Relaxed crystal structures

MoRh3 (P63/mmc), relaxed in PBE:
{"group": "P6_3/mmc", "cell": {"a": 5.496, "c": 4.37}, "sites": [["Mo", "2c", "1/3", "2/3", 0.25], ["Rh", "6h", 0.8332, 0.6664, 0.25]]}

TaPt3 (P63/mmc), relaxed in PBE:
{"group": "P6_3/mmc", "cell": {"a": 5.605, "c": 4.683}, "sites": [["Ta", "2c", "1/3", "2/3", 0.25], ["Pt", "6h", 0.831, 0.662, 0.25]]}

WPt3 (P63/mmc), relaxed in PBE:
{"group": "P6_3/mmc", "cell": {"a": 5.569, "c": 4.645}, "sites": [["W", "2c", "1/3", "2/3", 0.25], ["Pt", "6h", 0.8281, 0.6562, 0.25]]}

NbPt3 (P63/mmc), relaxed in PBE:
{"group": "P6_3/mmc", "cell": {"a": 5.607, "c": 4.687}, "sites": [["Nb", "2c", "1/3", "2/3", 0.25], ["Pt", "6h", 0.8311, 0.6622, 0.25]]}

VPt3 (P63/mmc), relaxed in PBE:
{"group": "P6_3/mmc", "cell": {"a": 5.533, "c": 4.524}, "sites": [["V", "2c", "1/3", "2/3", 0.25], ["Pt", "6h", 0.8302, 0.6604, 0.25]]}

VPt3 (P63/mmc), no spin, relaxed in PBE:
{"group": "P6_3/mmc", "cell": {"a": 5.522, "c": 4.532}, "sites": [["V", "2c", "1/3", "2/3", 0.25], ["Pt", "6h", 0.8298, 0.6596, 0.25]]}

TiPt3 (P63/mmc), relaxed in PBE:
{"group": "P6_3/mmc", "cell": {"a": 5.607, "c": 4.52}, "sites": [["Ti", "2c", "1/3", "2/3", 0.25], ["Pt", "6h", 0.8327, 0.6654, 0.25]]}

MoPt3 (P63/mmc), relaxed in PBE:
{"group": "P6_3/mmc", "cell": {"a": 5.567, "c": 4.634}, "sites": [["Mo", "2c", "1/3", "2/3", 0.25], ["Pt", "6h", 0.8287, 0.6574, 0.25]]}

TiRh3 (P63/mmc), relaxed in PBE:
{"group": "P6_3/mmc", "cell": {"a": 5.498, "c": 4.367}, "sites": [["Ti", "2c", "1/3", "2/3", 0.25], ["Rh", "6h", 0.8337, 0.6674, 0.25]]}

TaRu3 (P63/mmc), relaxed in PBE:
{"group": "P6_3/mmc", "cell": {"a": 5.587, "c": 4.383}, "sites": [["Ta", "2c", "1/3", "2/3", 0.25], ["Ru", "6h", 0.8337, 0.6674, 0.25]]}

MgIr3 (P63/mmc), relaxed in PBE:
{"group": "P6_3/mmc", "cell": {"a": 5.542, "c": 4.461}, "sites": [["Mg", "2c", "1/3", "2/3", 0.25], ["Ir", "6h", 0.8328, 0.6656, 0.25]]}

ScIr3 (P63/mmc), relaxed in PBE:
{"group": "P6_3/mmc", "cell": {"a": 5.612, "c": 4.519}, "sites": [["Sc", "2c", "1/3", "2/3", 0.25], ["Ir", "6h", 0.8356, 0.6712, 0.25]]}
